Relaxed structures from a DFT study of N at the coherent interface of Rh(111) with Ru(0001)

They can include metastable forms and reference structures, such as a clean host or a free molecule. Learned potentials proposed many of the starting structures, and made any amorphous part.

A periodic cell (NRh83Ru48), relaxed in r2SCAN with the first 24 atoms held:
132
Lattice="8.0618 4.6545 0 -8.0618 4.6545 0 1.3436 -0.7757 23.9322" pbc="T T T"
Ru -1.354 2.332 19.419
Ru 1.334 2.332 19.419
Ru 4.021 2.332 19.419
Ru -5.385 4.658 19.419
Ru -2.697 4.659 19.419
Ru -0.01 4.659 19.419
Ru 2.677 4.659 19.419
Ru 5.365 4.659 19.419
Ru 8.052 4.659 19.419
Ru -1.354 6.986 19.419
Ru 1.334 6.986 19.419
Ru 4.021 6.986 19.419
Rh -0.01 1.556 21.583
Rh 2.678 1.556 21.583
Rh -6.728 3.884 21.583
Rh -4.041 3.883 21.583
Rh -1.354 3.883 21.583
Rh 1.334 3.883 21.583
Rh 4.021 3.883 21.583
Rh 6.708 3.884 21.583
Rh -2.697 6.21 21.583
Rh -0.01 6.21 21.583
Rh 2.677 6.21 21.583
Rh 5.365 6.21 21.583
Rh 1.339 0.775 2.079
Rh -2.697 3.105 2.071
Rh -0.009 3.104 2.067
Rh 2.679 3.105 2.069
Rh 5.365 3.108 2.079
Rh -4.04 5.432 2.067
Rh -1.354 5.432 2.067
Rh 1.329 5.43 2.078
Rh 4.021 5.433 2.064
Rh 6.709 5.433 2.063
Rh -0.011 7.759 2.069
Rh 2.677 7.758 2.067
Rh -4.04 2.334 4.256
Rh -1.353 2.335 4.256
Rh 1.335 2.334 4.26
Rh 4.019 2.326 4.263
Rh -5.383 4.658 4.263
Rh -2.697 4.655 4.263
Rh -0.011 4.658 4.263
Rh 2.681 4.66 4.26
Rh 5.365 4.654 4.253
Rh 8.049 4.66 4.26
Rh -1.351 6.98 4.264
Rh 1.334 6.989 4.26
Rh -2.697 1.579 6.418
Rh -0.011 1.576 6.445
Rh 2.68 6.231 6.445
Rh 2.679 1.55 6.454
Rh -6.731 3.889 6.453
Rh -4.02 3.873 6.479
Rh -1.374 3.872 6.48
Rh 1.338 3.889 6.452
Rh 4.028 3.88 6.452
Rh 6.702 3.88 6.451
Rh -2.696 6.188 6.46
Rh -0.011 6.205 6.455
Rh -1.309 0.789 8.585
Rh 1.333 0.774 8.646
Rh 5.365 3.049 8.628
Rh -5.389 3.13 8.623
Rh -0.002 3.131 8.622
Rh -4.023 5.388 8.641
Rh -1.368 5.39 8.641
Rh 1.338 5.43 8.646
Rh 3.979 5.442 8.585
Rh 2.684 3.088 8.652
Rh -0.014 7.744 8.652
N 5.366 6.205 9.743
Rh 0.031 -0.01 10.894
Rh 1.331 2.327 10.88
Rh 4.012 2.337 10.879
Rh -4.092 2.394 10.883
Rh -1.301 2.395 10.883
Rh 2.636 4.644 10.894
Rh 5.364 4.603 10.893
Rh -5.37 4.677 10.869
Rh -2.697 4.707 10.88
Rh -0.024 4.677 10.868
Rh -1.344 6.991 10.878
Rh 1.337 6.983 10.88
Ru -0.016 1.566 13.049
Ru -1.35 3.889 13.05
Ru 4.025 3.894 13.047
Ru 6.708 3.894 13.047
Ru -2.695 6.209 13.046
Ru 2.687 6.22 13.048
Ru -2.696 1.565 13.1
Ru 2.678 1.561 13.051
Ru -6.724 3.891 13.053
Ru -4.04 3.889 13.05
Ru 1.333 3.891 13.054
Ru -0.007 6.215 13.051
Ru -0.007 0.006 15.176
Ru -4.043 2.336 15.175
Ru -1.351 2.336 15.175
Ru 1.333 2.333 15.159
Ru 4.024 2.336 15.158
Ru -5.381 4.661 15.163
Ru -2.697 4.664 15.176
Ru -0.011 4.662 15.162
Ru 2.676 4.66 15.177
Ru 5.365 4.659 15.174
Ru -1.354 6.991 15.157
Ru 1.336 6.988 15.159
Ru -2.696 1.559 17.314
Ru -0.007 1.561 17.305
Ru 2.679 1.56 17.304
Ru -6.726 3.886 17.305
Ru -4.041 3.888 17.305
Ru -1.35 3.889 17.305
Ru 1.334 3.886 17.305
Ru 4.022 3.884 17.304
Ru 6.71 3.883 17.304
Ru -2.696 6.216 17.304
Ru -0.009 6.214 17.305
Ru 2.677 6.216 17.305
Rh -1.354 0.781 23.811
Rh 1.336 0.78 23.812
Rh 4.02 0.78 23.813
Rh -2.698 3.108 23.813
Rh -0.011 3.107 23.812
Rh 2.677 3.108 23.812
Rh 5.365 3.107 23.812
Rh 8.051 3.107 23.812
Rh -1.354 5.435 23.812
Rh 1.333 5.434 23.812
Rh 4.019 5.434 23.813
Rh 2.676 7.762 23.813

A slab (NRh84Ru48), relaxed in r2SCAN with the first 24 atoms held:
133
Lattice="8.0618 4.6545 0 -8.0618 4.6545 0 0 0 34.64" pbc="T T F"
Ru -0.002 0.003 12.831
Ru -4.033 2.33 12.831
Ru -1.346 2.33 12.831
Ru 1.341 2.33 12.831
Ru 4.029 2.33 12.831
Ru -5.377 4.657 12.831
Ru -2.689 4.657 12.831
Ru -0.002 4.657 12.831
Ru 2.685 4.657 12.831
Ru 5.372 4.657 12.831
Ru -1.346 6.984 12.831
Ru 1.341 6.984 12.831
Rh -2.69 1.555 14.995
Rh -0.002 1.554 14.995
Rh 2.685 1.555 14.995
Rh -6.721 3.882 14.995
Rh -4.033 3.881 14.995
Rh -1.346 3.881 14.995
Rh 1.341 3.881 14.995
Rh 4.029 3.881 14.995
Rh 6.716 3.882 14.995
Rh -2.689 6.209 14.995
Rh -0.002 6.209 14.995
Rh 2.685 6.209 14.995
N -0.002 0.003 5.45
Ru -0.001 1.639 6.436
Ru -6.646 3.839 6.436
Ru 6.642 3.838 6.435
Ru -2.751 1.591 6.516
Ru 2.749 1.59 6.516
Ru -4.043 3.877 6.5
Ru -1.337 3.875 6.499
Ru 1.333 3.874 6.5
Ru 4.039 3.876 6.5
Ru -0.001 6.136 6.516
Ru -2.689 6.22 6.5
Ru 2.684 6.22 6.499
Ru -0.002 0.002 8.618
Ru -4.039 2.332 8.569
Ru -1.339 2.328 8.552
Ru 1.335 2.327 8.552
Ru 4.036 2.334 8.569
Ru -5.383 4.653 8.552
Ru -2.689 4.657 8.571
Ru -0.003 4.651 8.569
Ru 2.686 4.657 8.571
Ru 5.378 4.652 8.551
Ru -1.347 6.991 8.551
Ru 1.343 6.991 8.552
Ru -2.69 1.552 10.725
Ru -0.004 1.555 10.713
Ru 2.683 1.553 10.725
Ru -6.72 3.879 10.713
Ru -4.039 3.883 10.71
Ru -1.348 3.876 10.71
Ru 1.34 3.875 10.709
Ru 4.032 3.883 10.71
Ru 6.713 3.879 10.713
Ru -2.686 6.21 10.71
Ru -0.004 6.209 10.725
Ru 2.679 6.21 10.711
Rh -1.345 0.78 17.226
Rh 1.343 0.78 17.226
Rh -5.374 3.106 17.224
Rh -2.688 3.107 17.224
Rh -0.001 3.108 17.224
Rh 2.686 3.107 17.224
Rh 5.373 3.107 17.224
Rh -4.032 5.434 17.224
Rh -1.345 5.434 17.224
Rh 1.343 5.435 17.224
Rh 4.03 5.434 17.224
Rh -0.001 7.761 17.226
Rh -0.002 0.004 19.417
Rh -4.032 2.331 19.418
Rh -1.345 2.331 19.417
Rh 1.342 2.331 19.417
Rh 4.029 2.331 19.418
Rh -5.376 4.658 19.417
Rh -2.689 4.658 19.416
Rh -0.002 4.659 19.418
Rh 2.685 4.658 19.416
Rh 5.372 4.658 19.418
Rh -1.346 6.985 19.418
Rh 1.342 6.985 19.417
Rh -2.689 1.555 21.612
Rh -0.002 1.555 21.611
Rh 2.685 1.555 21.612
Rh -6.72 3.883 21.611
Rh -4.033 3.883 21.612
Rh -1.346 3.883 21.612
Rh 1.342 3.883 21.612
Rh 4.029 3.883 21.612
Rh 6.716 3.883 21.611
Rh -2.689 6.21 21.612
Rh -0.002 6.21 21.612
Rh 2.685 6.21 21.612
Rh -1.346 0.78 23.817
Rh 1.341 0.78 23.816
Rh -5.377 3.107 23.817
Rh -2.69 3.107 23.816
Rh -0.003 3.107 23.817
Rh 2.685 3.107 23.816
Rh 5.372 3.107 23.817
Rh -4.034 5.434 23.816
Rh -1.346 5.434 23.816
Rh 1.341 5.434 23.816
Rh 4.028 5.434 23.816
Rh -0.003 7.761 23.817
Rh -0.001 0.005 25.994
Rh -4.032 2.332 25.994
Rh -1.345 2.332 25.994
Rh 1.342 2.332 25.994
Rh 4.029 2.332 25.994
Rh -5.376 4.659 25.994
Rh -2.689 4.659 25.994
Rh -0.001 4.659 25.994
Rh 2.686 4.659 25.994
Rh 5.373 4.659 25.994
Rh -1.345 6.986 25.994
Rh 1.342 6.987 25.994
Rh -2.691 1.555 28.147
Rh -0.004 1.555 28.147
Rh 2.684 1.555 28.147
Rh -6.722 3.883 28.147
Rh -4.035 3.883 28.147
Rh -1.347 3.883 28.147
Rh 1.34 3.882 28.147
Rh 4.027 3.883 28.147
Rh 6.715 3.883 28.147
Rh -2.691 6.21 28.147
Rh -0.004 6.21 28.147
Rh 2.684 6.21 28.147

A slab (NRh84Ru48), relaxed in r2SCAN with the first 24 atoms held:
133
Lattice="8.0618 4.6545 0 -8.0618 4.6545 0 0 0 34.64" pbc="T T F"
Ru -0.002 0.003 12.831
Ru -4.033 2.33 12.831
Ru -1.346 2.33 12.831
Ru 1.341 2.33 12.831
Ru 4.029 2.33 12.831
Ru -5.377 4.657 12.831
Ru -2.689 4.657 12.831
Ru -0.002 4.657 12.831
Ru 2.685 4.657 12.831
Ru 5.372 4.657 12.831
Ru -1.346 6.984 12.831
Ru 1.341 6.984 12.831
Rh -2.69 1.555 14.995
Rh -0.002 1.554 14.995
Rh 2.685 1.555 14.995
Rh -6.721 3.882 14.995
Rh -4.033 3.881 14.995
Rh -1.346 3.881 14.995
Rh 1.341 3.881 14.995
Rh 4.029 3.881 14.995
Rh 6.716 3.882 14.995
Rh -2.689 6.209 14.995
Rh -0.002 6.209 14.995
Rh 2.685 6.209 14.995
Ru -2.688 1.556 6.505
Ru -0.001 1.556 6.505
Ru 2.686 1.556 6.505
Ru -6.719 3.883 6.505
Ru -4.032 3.883 6.505
Ru -1.345 3.883 6.505
Ru 1.343 3.883 6.505
Ru 4.03 3.883 6.505
Ru 6.717 3.883 6.505
Ru -2.688 6.21 6.505
Ru -0.001 6.21 6.505
Ru 2.686 6.21 6.505
Ru -0.002 0.004 8.566
Ru -4.033 2.331 8.565
Ru -1.345 2.331 8.565
Ru 1.342 2.331 8.566
Ru 4.029 2.331 8.565
Ru -5.376 4.658 8.566
Ru -2.689 4.658 8.566
Ru -0.002 4.658 8.565
Ru 2.686 4.658 8.566
Ru 5.373 4.658 8.566
Ru -1.345 6.985 8.565
Ru 1.342 6.985 8.565
Ru -2.69 1.554 10.712
Ru -0.003 1.554 10.712
Ru 2.684 1.554 10.712
Ru -6.721 3.881 10.712
Ru -4.034 3.881 10.712
Ru -1.347 3.881 10.712
Ru 1.34 3.881 10.711
Ru 4.028 3.881 10.712
Ru 6.715 3.881 10.712
Ru -2.69 6.208 10.712
Ru -0.003 6.208 10.712
Ru 2.684 6.208 10.712
Rh 1.34 0.777 17.223
Rh -2.691 3.104 17.225
Rh -0.004 3.103 17.224
Rh 2.683 3.104 17.225
Rh 5.371 3.104 17.224
Rh -4.035 5.431 17.225
Rh -1.348 5.431 17.225
Rh 1.34 5.431 17.225
Rh 4.027 5.431 17.225
Rh 6.714 5.431 17.223
Rh -0.004 7.758 17.223
Rh 2.683 7.759 17.224
Rh -1.35 2.327 19.42
Rh 1.337 2.327 19.42
Rh 4.025 2.326 19.416
Rh -5.38 4.653 19.42
Rh -2.694 4.653 19.418
Rh -0.006 4.653 19.416
Rh 2.681 4.653 19.418
Rh 5.367 4.653 19.42
Rh 8.055 4.653 19.412
Rh -1.351 6.98 19.42
Rh 1.338 6.98 19.42
Rh 4.024 6.98 19.416
Rh -0.008 1.547 21.609
Rh 2.676 1.547 21.613
Rh -4.039 3.875 21.614
Rh -1.351 3.877 21.614
Rh 1.334 3.876 21.614
Rh 4.023 3.875 21.614
Rh 6.712 3.877 21.609
Rh -2.696 6.204 21.614
Rh -0.008 6.207 21.614
Rh 2.68 6.204 21.614
Rh 5.369 6.202 21.614
Rh 1.334 8.531 21.609
Rh 1.34 0.775 23.812
Rh -2.701 3.103 23.815
Rh -0.01 3.097 23.821
Rh 2.681 3.103 23.815
Rh 5.365 3.099 23.822
Rh -4.035 5.427 23.815
Rh -1.356 5.42 23.815
Rh 1.336 5.42 23.815
Rh 4.015 5.427 23.815
Rh 6.702 5.429 23.813
Rh -0.01 7.746 23.813
Rh 2.676 7.753 23.821
Rh -1.353 2.311 26.001
Rh 1.333 2.309 26.003
Rh 4.03 2.328 25.987
Rh -2.699 4.65 25.997
Rh -0.01 4.64 25.987
Rh 2.677 4.649 25.997
Rh 8.051 4.65 25.954
Rh -5.396 4.656 26.003
Rh 5.375 4.657 26.003
Rh -1.342 6.983 26.003
Rh 1.323 6.984 26.001
Rh 4.012 6.982 25.987
Rh 2.726 1.575 28.139
Rh -0.013 6.137 28.139
Rh 5.307 6.231 28.139
Rh -0.015 1.606 28.228
Rh 6.655 3.843 28.227
Rh -4.04 3.875 28.157
Rh -1.362 3.874 28.156
Rh 1.334 3.874 28.157
Rh 4.014 3.874 28.157
Rh -2.7 6.195 28.157
Rh 2.673 6.194 28.156
Rh 1.382 8.495 28.228
N 8.049 4.648 29.207

A slab (NRh84Ru48), relaxed in r2SCAN with the first 24 atoms held:
133
Lattice="8.0618 4.6545 0 -8.0618 4.6545 0 0 0 34.64" pbc="T T F"
Ru -0.002 0.003 12.831
Ru -4.033 2.33 12.831
Ru -1.346 2.33 12.831
Ru 1.341 2.33 12.831
Ru 4.029 2.33 12.831
Ru -5.377 4.657 12.831
Ru -2.689 4.657 12.831
Ru -0.002 4.657 12.831
Ru 2.685 4.657 12.831
Ru 5.372 4.657 12.831
Ru -1.346 6.984 12.831
Ru 1.341 6.984 12.831
Rh -2.69 1.555 14.995
Rh -0.002 1.554 14.995
Rh 2.685 1.555 14.995
Rh -6.721 3.882 14.995
Rh -4.033 3.881 14.995
Rh -1.346 3.881 14.995
Rh 1.341 3.881 14.995
Rh 4.029 3.881 14.995
Rh 6.716 3.882 14.995
Rh -2.689 6.209 14.995
Rh -0.002 6.209 14.995
Rh 2.685 6.209 14.995
N 1.341 0.778 5.41
Ru -0.08 1.599 6.388
Ru 2.764 1.6 6.391
Ru 1.342 8.445 6.388
Ru -2.67 1.565 6.516
Ru -3.979 3.85 6.503
Ru 6.661 3.85 6.503
Ru -1.346 3.859 6.516
Ru 1.341 3.944 6.503
Ru 4.03 3.859 6.516
Ru -2.708 6.221 6.516
Ru 0.017 6.22 6.516
Ru 2.666 6.22 6.516
Ru -0.004 0.002 8.565
Ru -4.033 2.328 8.57
Ru -1.351 2.333 8.589
Ru 1.342 2.33 8.565
Ru 4.035 2.333 8.59
Ru -5.376 4.657 8.565
Ru -2.689 4.659 8.569
Ru -0.003 4.658 8.57
Ru 2.687 4.657 8.569
Ru 5.372 4.658 8.57
Ru -1.345 6.984 8.57
Ru 1.342 6.979 8.589
Ru -0.002 1.553 10.701
Ru 2.683 1.553 10.701
Ru -6.721 3.882 10.701
Ru -4.038 3.882 10.711
Ru -1.345 3.884 10.721
Ru 1.34 3.877 10.711
Ru 4.026 3.884 10.722
Ru 6.717 3.882 10.712
Ru -2.688 6.205 10.722
Ru -0.007 6.208 10.722
Ru 2.687 6.208 10.721
Ru 5.369 6.205 10.722
Rh -1.347 0.777 17.224
Rh 1.341 0.778 17.226
Rh -5.377 3.105 17.224
Rh -2.689 3.104 17.225
Rh -0.003 3.106 17.224
Rh 2.684 3.106 17.224
Rh 5.371 3.105 17.226
Rh -4.033 5.432 17.224
Rh -1.346 5.433 17.224
Rh 1.341 5.434 17.225
Rh 4.028 5.432 17.224
Rh -0.004 7.76 17.224
Rh -1.349 2.328 19.417
Rh 1.339 2.328 19.418
Rh 4.026 2.328 19.417
Rh -5.379 4.655 19.418
Rh -2.692 4.656 19.418
Rh -0.005 4.655 19.418
Rh 2.683 4.655 19.418
Rh 5.37 4.656 19.418
Rh 8.057 4.656 19.418
Rh -1.348 6.983 19.418
Rh 1.339 6.982 19.417
Rh 4.026 6.983 19.418
Rh -0.006 1.552 21.612
Rh 2.682 1.552 21.612
Rh -4.036 3.879 21.612
Rh -1.349 3.879 21.612
Rh 1.338 3.879 21.612
Rh 4.025 3.879 21.612
Rh 6.713 3.879 21.612
Rh -2.693 6.206 21.612
Rh -0.006 6.206 21.612
Rh 2.682 6.207 21.612
Rh 5.369 6.206 21.612
Rh 1.338 8.533 21.612
Rh 1.337 0.775 23.818
Rh -2.694 3.103 23.817
Rh -0.007 3.103 23.817
Rh 2.68 3.103 23.817
Rh 5.367 3.103 23.817
Rh -4.038 5.43 23.817
Rh -1.351 5.43 23.817
Rh 1.337 5.43 23.817
Rh 4.024 5.43 23.817
Rh 6.711 5.43 23.817
Rh -0.007 7.757 23.817
Rh 2.68 7.757 23.817
Rh -1.35 2.327 25.996
Rh 1.337 2.327 25.995
Rh 4.024 2.327 25.995
Rh -5.381 4.654 25.995
Rh -2.694 4.654 25.995
Rh -0.006 4.654 25.995
Rh 2.681 4.654 25.995
Rh 5.368 4.654 25.995
Rh 8.055 4.654 25.995
Rh -1.35 6.981 25.995
Rh 1.337 6.982 25.996
Rh 4.024 6.981 25.995
Rh -0.01 1.55 28.149
Rh 2.678 1.549 28.149
Rh -4.041 3.877 28.149
Rh -1.353 3.877 28.148
Rh 1.334 3.877 28.148
Rh 4.021 3.877 28.148
Rh 6.709 3.877 28.148
Rh -2.697 6.204 28.148
Rh -0.01 6.204 28.148
Rh 2.678 6.204 28.148
Rh 5.365 6.204 28.148
Rh 1.334 8.531 28.149

A slab (NRh84Ru48), relaxed in r2SCAN with the first 24 atoms held:
133
Lattice="8.0618 4.6545 0 -8.0618 4.6545 0 0 0 34.64" pbc="T T F"
Ru -0.002 0.003 12.831
Ru -4.033 2.33 12.831
Ru -1.346 2.33 12.831
Ru 1.341 2.33 12.831
Ru 4.029 2.33 12.831
Ru -5.377 4.657 12.831
Ru -2.689 4.657 12.831
Ru -0.002 4.657 12.831
Ru 2.685 4.657 12.831
Ru 5.372 4.657 12.831
Ru -1.346 6.984 12.831
Ru 1.341 6.984 12.831
Rh -2.69 1.555 14.995
Rh -0.002 1.554 14.995
Rh 2.685 1.555 14.995
Rh -6.721 3.882 14.995
Rh -4.033 3.881 14.995
Rh -1.346 3.881 14.995
Rh 1.341 3.881 14.995
Rh 4.029 3.881 14.995
Rh 6.716 3.882 14.995
Rh -2.689 6.209 14.995
Rh -0.002 6.209 14.995
Rh 2.685 6.209 14.995
Ru -2.688 1.555 6.505
Ru -0.001 1.555 6.505
Ru 2.687 1.555 6.505
Ru -6.719 3.882 6.505
Ru -4.031 3.882 6.505
Ru -1.344 3.882 6.505
Ru 1.343 3.882 6.505
Ru 4.03 3.882 6.505
Ru 6.718 3.882 6.505
Ru -2.688 6.21 6.505
Ru 0 6.21 6.505
Ru 2.687 6.21 6.505
Ru -0.001 0.003 8.566
Ru -4.032 2.33 8.566
Ru -1.345 2.33 8.565
Ru 1.342 2.33 8.566
Ru 4.03 2.33 8.565
Ru -5.376 4.658 8.566
Ru -2.689 4.657 8.566
Ru -0.001 4.658 8.566
Ru 2.686 4.657 8.566
Ru 5.373 4.657 8.566
Ru -1.345 6.985 8.566
Ru 1.342 6.985 8.565
Ru -2.69 1.554 10.711
Ru -0.003 1.554 10.712
Ru 2.684 1.554 10.712
Ru -6.721 3.881 10.712
Ru -4.034 3.881 10.712
Ru -1.347 3.881 10.712
Ru 1.341 3.881 10.711
Ru 4.028 3.881 10.712
Ru 6.715 3.881 10.711
Ru -2.69 6.208 10.712
Ru -0.003 6.208 10.711
Ru 2.684 6.208 10.712
Rh -1.346 0.778 17.224
Rh 1.341 0.778 17.223
Rh -5.377 3.105 17.224
Rh -2.691 3.105 17.224
Rh -0.003 3.105 17.224
Rh 2.685 3.105 17.224
Rh 5.372 3.105 17.224
Rh -4.033 5.433 17.224
Rh -1.346 5.432 17.225
Rh 1.341 5.431 17.224
Rh 4.028 5.432 17.225
Rh -0.002 7.759 17.224
Rh -1.347 2.328 19.418
Rh 1.34 2.329 19.416
Rh 4.027 2.328 19.418
Rh -5.378 4.655 19.416
Rh -2.69 4.655 19.419
Rh -0.004 4.656 19.419
Rh 2.684 4.657 19.419
Rh 5.37 4.655 19.419
Rh 8.057 4.655 19.416
Rh -1.348 6.982 19.419
Rh 1.34 6.983 19.418
Rh 4.028 6.982 19.419
Rh -0.006 1.553 21.608
Rh 2.684 1.553 21.609
Rh -4.034 3.878 21.611
Rh -1.346 3.879 21.615
Rh 1.339 3.881 21.611
Rh 4.025 3.879 21.614
Rh 6.712 3.878 21.611
Rh -2.693 6.205 21.614
Rh -0.005 6.207 21.615
Rh 2.684 6.208 21.615
Rh 5.371 6.205 21.615
Rh 1.339 8.532 21.608
Rh -1.353 0.782 23.813
Rh 1.338 0.775 23.782
Rh -2.697 3.105 23.82
Rh -0.013 3.103 23.813
Rh 2.689 3.102 23.813
Rh 5.373 3.105 23.82
Rh -4.033 5.436 23.813
Rh -1.35 5.429 23.821
Rh 1.338 5.425 23.82
Rh 4.025 5.429 23.821
Rh -0.002 7.75 23.814
Rh 2.679 7.75 23.813
Rh -1.371 2.339 25.997
Rh 4.045 2.337 26
Rh 1.338 2.369 25.977
Rh -5.344 4.632 25.978
Rh -0.008 4.645 26.003
Rh 2.686 4.645 26.002
Rh 8.02 4.633 25.975
Rh -2.698 4.662 26.002
Rh 5.375 4.661 26.002
Rh -1.34 6.983 26.002
Rh 1.338 6.956 25.998
Rh 4.016 6.982 26.003
N -6.711 5.432 27.344
Rh -3.992 3.85 28.179
Rh -1.339 3.898 28.165
Rh 1.337 3.929 28.178
Rh 4.012 3.899 28.164
Rh 6.667 3.851 28.176
Rh -2.681 6.182 28.164
Rh -0.032 6.205 28.164
Rh 2.705 6.202 28.165
Rh 5.356 6.181 28.164
Rh -0.114 1.613 28.323
Rh 2.791 1.613 28.342
Rh 1.339 8.405 28.327

A slab (NRh84Ru48), relaxed in r2SCAN with the first 24 atoms held:
133
Lattice="8.0618 4.6545 0 -8.0618 4.6545 0 0 0 34.64" pbc="T T F"
Ru -0.002 0.003 12.831
Ru -4.033 2.33 12.831
Ru -1.346 2.33 12.831
Ru 1.341 2.33 12.831
Ru 4.029 2.33 12.831
Ru -5.377 4.657 12.831
Ru -2.689 4.657 12.831
Ru -0.002 4.657 12.831
Ru 2.685 4.657 12.831
Ru 5.372 4.657 12.831
Ru -1.346 6.984 12.831
Ru 1.341 6.984 12.831
Rh -2.69 1.555 14.995
Rh -0.002 1.554 14.995
Rh 2.685 1.555 14.995
Rh -6.721 3.882 14.995
Rh -4.033 3.881 14.995
Rh -1.346 3.881 14.995
Rh 1.341 3.881 14.995
Rh 4.029 3.881 14.995
Rh 6.716 3.882 14.995
Rh -2.689 6.209 14.995
Rh -0.002 6.209 14.995
Rh 2.685 6.209 14.995
Ru -2.687 1.555 6.505
Ru 0 1.555 6.505
Ru 2.687 1.555 6.505
Ru -6.718 3.883 6.505
Ru -4.031 3.883 6.505
Ru -1.344 3.882 6.505
Ru 1.344 3.882 6.505
Ru 4.031 3.882 6.505
Ru 6.718 3.883 6.505
Ru -2.687 6.21 6.505
Ru 0 6.21 6.505
Ru 2.687 6.21 6.505
Ru -0.001 0.003 8.566
Ru -4.032 2.33 8.565
Ru -1.345 2.331 8.565
Ru 1.343 2.331 8.566
Ru 4.03 2.33 8.566
Ru -5.375 4.658 8.566
Ru -2.688 4.658 8.565
Ru -0.001 4.658 8.565
Ru 2.686 4.658 8.565
Ru 5.374 4.658 8.565
Ru -1.345 6.985 8.565
Ru 1.343 6.985 8.565
Ru -2.69 1.554 10.712
Ru -0.003 1.554 10.712
Ru 2.685 1.554 10.711
Ru -6.721 3.881 10.712
Ru -4.034 3.881 10.712
Ru -1.346 3.881 10.712
Ru 1.341 3.881 10.711
Ru 4.028 3.881 10.711
Ru 6.716 3.881 10.712
Ru -2.69 6.208 10.712
Ru -0.003 6.208 10.711
Ru 2.685 6.208 10.712
Rh -1.342 0.781 17.224
Rh 1.344 0.781 17.222
Rh -5.375 3.109 17.224
Rh -2.687 3.108 17.224
Rh 0.001 3.107 17.224
Rh 2.687 3.107 17.224
Rh 5.374 3.108 17.223
Rh -4.032 5.435 17.224
Rh -1.344 5.435 17.226
Rh 1.344 5.436 17.224
Rh 4.031 5.435 17.226
Rh 0.001 7.764 17.224
Rh -0.001 0.005 19.421
Rh -4.03 2.333 19.416
Rh -1.343 2.333 19.417
Rh 1.344 2.335 19.421
Rh 4.031 2.333 19.416
Rh -5.373 4.66 19.42
Rh -2.686 4.66 19.416
Rh 0.001 4.661 19.416
Rh 2.688 4.661 19.416
Rh 5.375 4.66 19.416
Rh -1.344 6.987 19.416
Rh 1.344 6.988 19.416
Rh -2.683 1.555 21.611
Rh 0.003 1.557 21.614
Rh 2.686 1.557 21.614
Rh -6.717 3.888 21.614
Rh -4.029 3.885 21.61
Rh -1.339 3.884 21.611
Rh 1.344 3.886 21.61
Rh 4.028 3.884 21.611
Rh 6.718 3.885 21.611
Rh -2.69 6.21 21.611
Rh 0 6.217 21.611
Rh 2.689 6.217 21.611
Rh -1.345 0.788 23.821
Rh 1.344 0.782 23.823
Rh -5.378 3.106 23.822
Rh -2.697 3.116 23.8
Rh -0.005 3.108 23.822
Rh 2.693 3.109 23.82
Rh 5.384 3.115 23.8
Rh -4.029 5.442 23.82
Rh -1.344 5.437 23.814
Rh 1.344 5.426 23.8
Rh 4.031 5.437 23.814
Rh 0.004 7.76 23.821
Rh 0.003 0.009 25.991
Rh -4.029 2.336 25.987
Rh -1.336 2.33 26.001
Rh 1.345 2.333 25.991
Rh 4.023 2.33 26.002
Rh -5.375 4.663 25.991
Rh -2.687 4.661 25.987
Rh 0.003 4.662 25.987
Rh 2.687 4.662 25.987
Rh 5.377 4.66 25.987
Rh -1.344 6.991 25.987
Rh 1.344 6.997 26.001
Rh -2.681 1.552 28.145
Rh -3.973 3.851 28.139
Rh -1.337 3.883 28.145
Rh 4.02 3.882 28.145
Rh 6.659 3.851 28.14
Rh 1.342 3.953 28.139
Rh -2.696 6.206 28.145
Rh -0.003 6.222 28.145
Rh 2.688 6.221 28.145
Rh -0.047 1.587 28.276
Rh 2.729 1.583 28.277
Rh 1.345 8.485 28.276
N 1.338 0.78 29.271
